Relaxed structures from a DFT study of interstitial H near the interface of pseudomorphic Si on Si0.75Ge0.25(001)

They can include metastable forms and reference structures, such as a clean host or a free molecule. Learned potentials proposed many of the starting structures, and made any amorphous part.

A periodic cell (Ge30HSi210, charge +1), relaxed in r2SCAN:
241
Lattice="12.287 0 0 0 12.287 0 0 0 32.6992" pbc="T T T"
Si 7.983 0.603 0.68
Si 11.662 1.871 0.681
Si 3.06 3.061 0.702
Si 6.735 4.327 0.681
Ge 10.43 5.528 0.702
Si 1.84 6.74 0.695
Si 5.516 7.998 0.7
Ge 9.2 9.218 0.707
Ge 0.628 10.402 0.68
Si 4.304 11.669 0.706
Si 2.425 4.894 2.045
Si 6.159 6.165 2.04
Ge 0 0.023 2.062
Si 3.685 1.224 2.058
Ge 7.373 2.466 2.061
Si 11.055 3.668 2.08
Si 9.834 7.375 2.103
Si 1.228 8.548 2.079
Si 4.898 9.828 2.07
Si 8.546 11.079 2.071
Si 1.869 0.61 3.427
Si 5.514 1.813 3.425
Si 9.237 3.059 3.449
Si 0.59 4.325 3.418
Ge 4.285 5.55 3.414
Si 7.978 6.774 3.413
Si 11.681 7.965 3.449
Si 3.057 9.197 3.42
Si 6.729 10.447 3.437
Ge 10.396 11.674 3.47
Si 6.14 0.011 4.798
Ge 1.182 2.454 4.803
Ge 4.924 3.657 4.833
Ge 8.61 4.925 4.818
Si -0.001 6.134 4.824
Si 3.642 7.385 4.812
Si 7.359 8.597 4.76
Si 11.062 9.795 4.791
Si 2.45 11.045 4.752
Si 9.799 1.255 4.853
Si 4.282 11.654 6.096
Si 7.958 0.634 6.185
Si 11.625 1.845 6.228
Si 3.021 3.128 6.187
Si 6.765 4.309 6.224
Si 10.475 5.52 6.212
Si 1.835 6.746 6.185
Ge 5.528 7.962 6.165
Ge 9.215 9.16 6.162
Ge 0.609 10.45 6.178
Si 3.375 1.135 7.34
Si 1.213 8.574 7.537
Si 12.237 0.012 7.58
Si 7.454 2.494 7.552
Si 11.081 3.697 7.588
Si 2.451 4.932 7.588
Si 6.146 6.122 7.582
Si 9.815 7.319 7.574
Ge 4.915 9.87 7.566
Ge 8.612 11.07 7.566
H 4.636 1.46 8.266
Si 4.311 5.509 8.928
Si 7.985 6.719 8.926
Ge 3.025 9.219 8.947
Si 6.774 10.45 8.941
Si 1.767 0.611 8.96
Si 9.258 3.079 8.964
Si 0.625 4.316 8.953
Ge 11.661 7.989 8.951
Si 10.45 11.675 8.978
Si 5.846 1.978 9.167
Si 9.84 1.226 10.316
Si 1.266 2.489 10.302
Si 8.581 4.905 10.303
Si 0.03 6.14 10.329
Ge 7.387 8.588 10.32
Si 2.407 11.076 10.314
Si 4.919 3.748 10.382
Ge 3.695 7.338 10.354
Si 11.059 9.852 10.353
Ge 6.225 12.267 10.389
Ge 11.71 1.817 11.69
Si 3.074 3.078 11.705
Si 6.785 4.323 11.721
Ge 10.429 5.567 11.678
Si 1.829 6.739 11.727
Si 5.554 7.953 11.726
Si 9.23 9.247 11.715
Si 0.617 10.44 11.706
Ge 4.255 11.694 11.707
Si 8.073 0.634 11.764
Si 3.654 1.257 13.087
Si 7.402 2.482 13.07
Ge 11.066 3.698 13.106
Si 2.473 4.915 13.077
Si 6.162 6.142 13.102
Si 9.796 7.411 13.071
Si 1.257 8.606 13.052
Ge 4.93 9.804 13.109
Si 8.634 11.063 13.102
Si 0.022 12.248 13.093
Si 1.851 0.582 14.442
Si 0.659 4.3 14.443
Si 4.308 5.532 14.445
Ge 11.669 8.024 14.43
Si 10.469 11.664 14.449
Ge 5.536 1.852 14.451
Si 9.191 3.106 14.465
Si 7.993 6.776 14.455
Si 3.053 9.194 14.469
Si 6.8 10.458 14.469
Ge 9.819 1.234 15.823
Ge 1.247 2.444 15.828
Si 4.923 3.72 15.831
Si 8.6 4.94 15.82
Ge 0.025 6.132 15.836
Si 3.697 7.366 15.814
Si 7.388 8.61 15.817
Si 11.061 9.861 15.84
Si 2.462 11.046 15.812
Si 6.149 12.267 15.833
Si 7.961 0.604 17.202
Si 11.672 1.849 17.215
Si 3.11 3.084 17.198
Si 6.766 4.318 17.177
Si 10.429 5.522 17.194
Si 1.886 6.767 17.203
Si 5.539 7.994 17.163
Si 9.222 9.221 17.179
Si 0.623 10.455 17.179
Si 4.299 11.665 17.17
Si 0.006 0.001 18.543
Si 3.7 1.226 18.53
Si 7.37 2.467 18.531
Si 11.055 3.691 18.549
Si 2.472 4.917 18.547
Si 6.149 6.156 18.529
Si 9.835 7.378 18.532
Si 1.241 8.611 18.533
Si 4.918 9.828 18.526
Si 8.6 11.054 18.541
Si 1.852 0.62 19.883
Si 5.535 1.845 19.887
Si 9.212 3.071 19.889
Si 0.619 4.307 19.887
Si 4.313 5.536 19.89
Si 7.99 6.766 19.883
Si 11.681 7.99 19.879
Si 3.079 9.222 19.886
Si 6.756 10.441 19.886
Si 10.446 11.671 19.886
Si 6.148 0.001 21.235
Si 9.83 1.228 21.236
Si 1.232 2.461 21.234
Si 4.919 3.689 21.237
Si 8.6 4.919 21.233
Si 0.004 6.149 21.235
Si 3.69 7.377 21.237
Si 7.372 8.602 21.238
Si 11.061 9.829 21.234
Si 2.464 11.064 21.235
Si 7.989 0.612 22.586
Si 11.675 1.845 22.582
Si 3.073 3.077 22.584
Si 6.761 4.302 22.587
Si 10.446 5.532 22.581
Si 1.846 6.763 22.585
Si 5.531 7.988 22.588
Si 9.217 9.216 22.585
Si 0.617 10.447 22.582
Si 4.304 11.677 22.585
Si 0 0.002 23.933
Si 3.686 1.233 23.934
Si 7.374 2.456 23.934
Si 11.059 3.688 23.933
Si 2.457 4.918 23.934
Si 6.143 6.144 23.936
Si 9.83 7.372 23.934
Si 1.229 8.605 23.934
Si 4.916 9.833 23.935
Si 8.603 11.058 23.937
Si 1.842 0.618 25.283
Si 5.529 1.844 25.282
Si 9.216 3.071 25.283
Si 0.614 4.303 25.283
Si 4.3 5.53 25.283
Si 7.987 6.757 25.284
Si 11.672 7.988 25.284
Si 3.072 9.22 25.282
Si 6.758 10.444 25.285
Si 10.445 11.674 25.286
Si 6.14 0 26.633
Si 9.828 1.23 26.637
Si 1.227 2.461 26.634
Si 4.913 3.686 26.632
Si 8.597 4.911 26.634
Si 12.284 6.145 26.635
Si 3.683 7.374 26.63
Si 7.372 8.6 26.633
Si 11.057 9.831 26.635
Si 2.456 11.062 26.632
Si 7.981 0.614 27.983
Si 11.672 1.846 27.986
Si 3.072 3.074 27.983
Si 6.752 4.297 27.983
Si 10.439 5.525 27.982
Si 1.842 6.761 27.981
Si 5.527 7.984 27.977
Si 9.213 9.217 27.984
Si 0.615 10.446 27.982
Si 4.296 11.675 27.985
Si 0.001 0.001 29.332
Si 3.682 1.232 29.337
Si 7.362 2.454 29.336
Si 11.053 3.686 29.339
Si 2.456 4.918 29.331
Si 6.132 6.141 29.329
Si 9.821 7.368 29.328
Si 1.229 8.604 29.332
Si 4.914 9.826 29.326
Si 8.596 11.06 29.334
Si 1.841 0.615 30.687
Si 5.521 1.844 30.694
Si 9.204 3.068 30.683
Si 0.616 4.302 30.681
Si 4.292 5.531 30.69
Si 7.971 6.759 30.674
Si 11.667 7.98 30.67
Si 3.078 9.21 30.681
Si 6.75 10.444 30.681
Si 10.443 11.679 30.677
Si 9.826 1.228 32.039
Si 1.225 2.46 32.036
Si 4.897 3.687 32.045
Si 8.566 4.911 32.017
Si 0.012 6.149 32.024
Si 3.68 7.371 32.048
Si 7.339 8.593 32.025
Si 11.048 9.824 32.002
Si 2.49 11.061 32.022
Si 6.138 12.283 32.04

A periodic cell (Ge30HSi210, net moment 1 μB), relaxed in r2SCAN:
241
Lattice="12.287 0 0 0 12.287 0 0 0 32.6992" pbc="T T T"
Si 7.985 0.614 0.687
Si 11.672 1.874 0.688
Si 3.065 3.067 0.712
Si 6.741 4.333 0.691
Ge 10.438 5.532 0.711
Si 1.846 6.753 0.71
Si 5.519 8.006 0.708
Ge 9.203 9.228 0.71
Ge 0.631 10.408 0.688
Si 4.308 11.681 0.718
Si 6.161 6.173 2.047
Ge 0.007 0.027 2.073
Si 3.692 1.236 2.076
Ge 7.373 2.473 2.078
Si 11.072 3.671 2.088
Si 2.428 4.902 2.053
Si 9.836 7.385 2.103
Si 1.241 8.567 2.1
Si 4.901 9.837 2.08
Si 8.55 11.091 2.075
Si 1.874 0.615 3.441
Si 9.254 3.061 3.45
Si 0.606 4.317 3.437
Ge 4.287 5.554 3.42
Si 7.987 6.779 3.417
Si 6.733 10.464 3.441
Si 5.515 1.831 3.454
Si 11.682 7.976 3.45
Si 3.068 9.229 3.453
Ge 10.399 11.683 3.479
Si 6.14 0.016 4.817
Ge 1.213 2.452 4.829
Ge 8.619 4.923 4.812
Si 12.282 6.141 4.817
Si 3.647 7.394 4.814
Si 7.371 8.612 4.754
Si 11.074 9.807 4.799
Si 2.488 11.087 4.801
Si 9.802 1.262 4.869
Ge 4.906 3.68 4.866
Si 7.951 0.663 6.195
Si 11.636 1.848 6.23
Si 3.028 3.093 6.243
Si 6.782 4.319 6.222
Si 10.477 5.521 6.21
Si 1.819 6.772 6.175
Ge 5.535 7.994 6.156
Ge 9.222 9.175 6.167
Ge 0.621 10.477 6.185
Si 4.295 11.748 6.173
Si 2.369 4.936 7.548
Si 6.197 6.167 7.55
Si 1.218 8.595 7.535
Si 12.281 0.037 7.597
Si 3.683 1.264 7.586
Si 7.355 2.482 7.587
Si 11.044 3.686 7.59
Si 9.826 7.326 7.57
Ge 4.927 9.897 7.554
Ge 8.615 11.087 7.57
H 4.761 4.041 7.849
Si 4.373 5.282 8.774
Si 1.85 0.628 8.935
Si 9.204 3.056 8.944
Si 8.005 6.726 8.929
Ge 11.672 7.99 8.948
Ge 3.046 9.209 8.938
Si 6.779 10.443 8.95
Si 5.525 1.871 8.956
Si 0.59 4.304 8.956
Si 10.471 11.685 8.97
Ge 6.181 0.014 10.311
Si 9.822 1.223 10.307
Si 1.264 2.471 10.297
Si 8.564 4.886 10.294
Si 0.015 6.131 10.328
Ge 3.705 7.291 10.313
Ge 7.393 8.582 10.319
Si 11.056 9.851 10.345
Si 2.407 11.076 10.311
Si 4.926 3.641 10.398
Si 8.027 0.627 11.716
Ge 11.699 1.81 11.674
Si 3.06 3.069 11.713
Si 6.766 4.294 11.712
Ge 10.411 5.557 11.669
Si 1.836 6.714 11.706
Si 5.553 7.92 11.704
Si 9.229 9.245 11.712
Si 0.617 10.43 11.692
Ge 4.267 11.675 11.686
Si 1.26 8.593 13.032
Si 3.645 1.234 13.075
Si 7.4 2.463 13.058
Ge 11.058 3.688 13.097
Si 2.465 4.904 13.079
Si 6.158 6.118 13.089
Si 9.788 7.403 13.064
Ge 4.92 9.785 13.088
Si 8.613 11.07 13.075
Si 0.013 12.241 13.08
Si 1.845 0.565 14.431
Ge 5.529 1.838 14.436
Si 0.649 4.292 14.438
Si 4.305 5.522 14.438
Si 7.984 6.764 14.445
Ge 11.669 8.009 14.414
Si 10.454 11.656 14.429
Si 9.185 3.091 14.455
Si 3.051 9.178 14.456
Si 6.793 10.441 14.451
Ge 9.816 1.223 15.815
Ge 1.242 2.432 15.817
Si 4.919 3.707 15.821
Si 8.594 4.927 15.809
Ge 0.018 6.123 15.832
Si 3.693 7.354 15.808
Si 7.383 8.6 15.807
Si 11.054 9.853 15.82
Si 2.456 11.031 15.802
Si 6.141 12.253 15.817
Si 7.955 0.591 17.19
Si 11.669 1.838 17.207
Si 3.105 3.074 17.189
Si 6.761 4.308 17.168
Si 10.422 5.513 17.187
Si 1.881 6.757 17.198
Si 5.535 7.986 17.156
Si 9.219 9.211 17.168
Si 0.615 10.444 17.168
Si 4.294 11.654 17.16
Si 3.697 1.217 18.522
Si 7.366 2.456 18.521
Si 11.052 3.682 18.541
Si 2.468 4.908 18.541
Si 6.145 6.147 18.522
Si 9.83 7.37 18.525
Si 1.235 8.603 18.526
Si 4.914 9.82 18.52
Si 8.597 11.045 18.532
Si 0.003 12.278 18.535
Si 1.849 0.612 19.877
Si 5.532 1.838 19.88
Si 9.208 3.063 19.882
Si 0.616 4.3 19.882
Si 4.309 5.529 19.884
Si 7.986 6.759 19.877
Si 11.676 7.982 19.874
Si 3.074 9.216 19.88
Si 6.754 10.434 19.879
Si 10.442 11.664 19.88
Si 9.828 1.222 21.231
Si 1.23 2.455 21.229
Si 4.918 3.682 21.232
Si 8.598 4.912 21.228
Si 0.002 6.143 21.231
Si 3.687 7.372 21.232
Si 7.37 8.597 21.234
Si 11.059 9.823 21.23
Si 2.462 11.059 21.231
Si 6.147 12.282 21.23
Si 7.987 0.608 22.583
Si 11.673 1.841 22.579
Si 3.072 3.072 22.58
Si 6.759 4.297 22.583
Si 10.443 5.527 22.578
Si 1.843 6.759 22.582
Si 5.528 7.985 22.585
Si 9.215 9.212 22.582
Si 0.615 10.443 22.579
Si 4.303 11.673 22.582
Si -0.001 -0.001 23.932
Si 3.686 1.23 23.932
Si 7.374 2.453 23.932
Si 11.058 3.685 23.931
Si 2.457 4.915 23.932
Si 6.143 6.141 23.934
Si 9.829 7.368 23.932
Si 1.228 8.602 23.933
Si 4.915 9.83 23.933
Si 8.602 11.055 23.936
Si 1.842 0.617 25.282
Si 5.529 1.843 25.282
Si 9.215 3.069 25.283
Si 0.613 4.303 25.283
Si 4.299 5.529 25.283
Si 7.987 6.755 25.284
Si 11.671 7.987 25.283
Si 3.071 9.218 25.282
Si 6.758 10.442 25.285
Si 10.445 11.674 25.286
Si 6.141 0 26.634
Si 9.83 1.23 26.639
Si 1.228 2.461 26.635
Si 4.914 3.686 26.633
Si 8.598 4.911 26.635
Si 12.286 6.145 26.636
Si 3.685 7.374 26.631
Si 7.373 8.599 26.634
Si 11.058 9.83 26.636
Si 2.457 11.062 26.633
Si 7.982 0.616 27.986
Si 11.674 1.849 27.989
Si 3.073 3.076 27.986
Si 6.754 4.299 27.987
Si 10.44 5.527 27.985
Si 1.844 6.763 27.985
Si 5.528 7.986 27.98
Si 9.214 9.218 27.987
Si 0.616 10.447 27.984
Si 4.298 11.676 27.987
Si 0.004 0.004 29.336
Si 3.686 1.235 29.34
Si 7.366 2.457 29.34
Si 11.058 3.691 29.345
Si 2.459 4.921 29.335
Si 6.134 6.143 29.335
Si 9.823 7.37 29.332
Si 1.232 8.607 29.337
Si 4.916 9.829 29.329
Si 8.599 11.063 29.339
Si 1.845 0.618 30.691
Si 5.524 1.848 30.7
Si 9.208 3.073 30.689
Si 0.621 4.309 30.69
Si 4.295 5.535 30.697
Si 7.974 6.763 30.681
Si 11.67 7.985 30.674
Si 3.081 9.215 30.688
Si 6.751 10.45 30.685
Si 10.446 11.685 30.683
Si 6.141 0.002 32.047
Si 9.831 1.235 32.047
Si 1.233 2.464 32.042
Si 8.572 4.916 32.026
Si 0.019 6.159 32.034
Si 7.34 8.6 32.03
Si 11.053 9.829 32.007
Si 2.495 11.068 32.031
Si 4.902 3.692 32.054
Si 3.683 7.377 32.056

A periodic cell (Ge30HSi210, net moment 1 μB), relaxed in r2SCAN:
241
Lattice="12.287 0 0 0 12.287 0 0 0 32.6992" pbc="T T T"
Si 7.989 0.598 0.69
Si 11.673 1.866 0.69
Si 3.067 3.054 0.712
Si 6.743 4.321 0.691
Ge 10.438 5.523 0.71
Si 1.85 6.738 0.708
Si 5.521 7.991 0.709
Ge 9.209 9.217 0.711
Ge 0.638 10.397 0.688
Si 4.31 11.666 0.716
Ge 0.018 0.018 2.071
Si 3.694 1.22 2.073
Ge 7.379 2.46 2.074
Si 11.068 3.664 2.088
Si 2.433 4.888 2.056
Si 6.163 6.157 2.051
Si 9.846 7.376 2.106
Si 1.243 8.55 2.095
Si 4.904 9.821 2.08
Si 8.552 11.073 2.08
Si 1.879 0.61 3.447
Si 5.522 1.807 3.443
Si 0.602 4.313 3.433
Ge 4.293 5.532 3.432
Si 7.991 6.773 3.412
Si 3.068 9.206 3.445
Si 6.734 10.44 3.448
Si 9.25 3.057 3.454
Si 11.692 7.962 3.458
Ge 10.409 11.669 3.471
Ge 1.214 2.459 4.828
Ge 8.62 4.929 4.815
Si 0.013 6.129 4.832
Si 3.65 7.375 4.819
Si 7.364 8.585 4.768
Si 11.075 9.794 4.798
Si 2.481 11.061 4.787
Si 6.143 12.283 4.813
Si 9.819 1.25 4.854
Ge 4.923 3.64 4.866
Si 7.981 0.621 6.173
Si 11.643 1.839 6.228
Si 3.046 3.05 6.244
Si 6.8 4.276 6.224
Si 10.484 5.511 6.212
Si 1.849 6.73 6.197
Ge 5.536 7.932 6.177
Ge 9.224 9.152 6.165
Ge 0.623 10.454 6.186
Si 4.295 11.687 6.153
Si 3.629 1.179 7.546
Si 7.455 2.448 7.549
Si 1.222 8.57 7.539
Si 12.273 0.02 7.592
Si 11.076 3.684 7.59
Si 2.469 4.904 7.589
Si 6.144 6.081 7.592
Si 9.818 7.308 7.574
Ge 4.926 9.856 7.553
Ge 8.62 11.062 7.565
H 5.064 3.312 7.843
Si 5.453 2.076 8.774
Si 1.822 0.622 8.944
Si 0.627 4.31 8.948
Si 7.978 6.719 8.92
Ge 11.663 7.988 8.95
Ge 3.027 9.239 8.948
Si 6.762 10.471 8.937
Si 9.241 3.063 8.953
Si 4.304 5.498 8.964
Si 10.463 11.682 8.968
Ge 6.162 0.069 10.284
Si 9.833 1.226 10.311
Si 1.265 2.48 10.299
Si 8.566 4.896 10.294
Si 0.026 6.135 10.324
Ge 3.685 7.352 10.342
Ge 7.378 8.597 10.314
Si 11.053 9.854 10.346
Si 2.388 11.089 10.317
Si 4.898 3.717 10.396
Si 8.017 0.655 11.702
Ge 11.703 1.817 11.68
Si 3.056 3.087 11.717
Si 6.762 4.31 11.708
Ge 10.416 5.564 11.665
Si 1.824 6.744 11.722
Si 5.542 7.961 11.717
Si 9.219 9.254 11.704
Si 0.606 10.439 11.703
Ge 4.255 11.715 11.673
Si 1.245 8.607 13.047
Si 3.638 1.255 13.08
Si 7.394 2.483 13.057
Ge 11.057 3.698 13.098
Si 2.46 4.924 13.08
Si 6.151 6.139 13.084
Si 9.786 7.413 13.059
Ge 4.929 9.821 13.09
Si 8.6 11.084 13.062
Si 0.01 12.251 13.086
Si 1.84 0.581 14.437
Ge 5.525 1.856 14.438
Si 0.645 4.308 14.439
Si 4.301 5.54 14.437
Si 7.979 6.779 14.441
Ge 11.656 8.026 14.423
Si 10.442 11.674 14.424
Si 9.181 3.107 14.454
Si 3.047 9.206 14.453
Si 6.791 10.469 14.456
Ge 9.809 1.239 15.814
Ge 1.238 2.448 15.819
Si 4.916 3.724 15.821
Si 8.589 4.943 15.808
Ge 0.011 6.138 15.834
Si 3.692 7.376 15.802
Si 7.379 8.616 15.804
Si 11.041 9.87 15.821
Si 2.452 11.048 15.806
Si 6.14 12.275 15.824
Si 7.952 0.609 17.195
Si 11.664 1.851 17.207
Si 3.102 3.089 17.189
Si 6.758 4.322 17.169
Si 10.417 5.525 17.188
Si 1.878 6.775 17.193
Si 5.532 8.001 17.155
Si 9.211 9.226 17.17
Si 0.607 10.459 17.167
Si 4.291 11.669 17.163
Si 12.286 0.004 18.536
Si 3.694 1.231 18.523
Si 7.364 2.471 18.525
Si 11.047 3.694 18.542
Si 2.466 4.923 18.538
Si 6.142 6.161 18.521
Si 9.826 7.382 18.526
Si 1.23 8.617 18.524
Si 4.911 9.834 18.521
Si 8.592 11.058 18.535
Si 1.846 0.623 19.877
Si 5.529 1.849 19.882
Si 9.205 3.074 19.885
Si 0.613 4.311 19.88
Si 4.307 5.54 19.884
Si 7.983 6.769 19.878
Si 11.673 7.992 19.874
Si 3.071 9.226 19.878
Si 6.75 10.444 19.882
Si 10.44 11.674 19.881
Si 6.144 0.004 21.231
Si 9.825 1.23 21.233
Si 1.228 2.465 21.228
Si 4.915 3.693 21.232
Si 8.595 4.922 21.23
Si -0.001 6.152 21.231
Si 3.684 7.381 21.231
Si 7.367 8.605 21.235
Si 11.056 9.832 21.23
Si 2.46 11.068 21.231
Si 7.986 0.614 22.584
Si 11.671 1.847 22.579
Si 3.07 3.079 22.581
Si 6.757 4.304 22.584
Si 10.442 5.533 22.579
Si 1.842 6.765 22.582
Si 5.526 7.991 22.585
Si 9.214 9.217 22.583
Si 0.614 10.449 22.579
Si 4.301 11.679 22.583
Si 12.285 0.004 23.932
Si 3.684 1.235 23.932
Si 7.372 2.458 23.933
Si 11.057 3.689 23.931
Si 2.455 4.92 23.932
Si 6.141 6.146 23.935
Si 9.828 7.373 23.933
Si 1.227 8.607 23.933
Si 4.914 9.835 23.934
Si 8.601 11.059 23.936
Si 1.842 0.619 25.283
Si 5.528 1.844 25.283
Si 9.215 3.071 25.284
Si 0.613 4.304 25.283
Si 4.299 5.53 25.284
Si 7.987 6.757 25.284
Si 11.671 7.988 25.284
Si 3.071 9.22 25.283
Si 6.757 10.444 25.286
Si 10.444 11.675 25.286
Si 6.141 0 26.635
Si 9.829 1.23 26.64
Si 1.228 2.462 26.636
Si 4.914 3.686 26.634
Si 8.598 4.911 26.636
Si 12.285 6.145 26.637
Si 3.684 7.375 26.631
Si 7.374 8.599 26.635
Si 11.058 9.831 26.637
Si 2.457 11.063 26.634
Si 7.983 0.613 27.987
Si 11.675 1.846 27.989
Si 3.074 3.072 27.986
Si 6.754 4.296 27.987
Si 10.441 5.524 27.986
Si 1.844 6.76 27.984
Si 5.529 7.982 27.98
Si 9.215 9.215 27.988
Si 0.617 10.445 27.985
Si 4.299 11.673 27.988
Si 0.006 0.001 29.335
Si 3.687 1.23 29.341
Si 7.366 2.452 29.341
Si 11.057 3.685 29.345
Si 2.46 4.917 29.335
Si 6.135 6.139 29.334
Si 9.824 7.367 29.334
Si 1.233 8.602 29.336
Si 4.918 9.824 29.33
Si 8.6 11.059 29.34
Si 1.847 0.611 30.692
Si 5.525 1.84 30.701
Si 9.209 3.064 30.691
Si 0.622 4.3 30.688
Si 4.296 5.527 30.696
Si 7.975 6.756 30.681
Si 11.672 7.978 30.676
Si 3.084 9.206 30.686
Si 6.754 10.441 30.688
Si 10.449 11.678 30.683
Si 9.833 1.225 32.048
Si 1.233 2.456 32.043
Si 8.572 4.909 32.026
Si 0.021 6.149 32.034
Si 7.344 8.589 32.033
Si 11.057 9.823 32.007
Si 2.498 11.057 32.028
Si 6.143 12.279 32.049
Si 4.902 3.684 32.054
Si 3.685 7.368 32.055
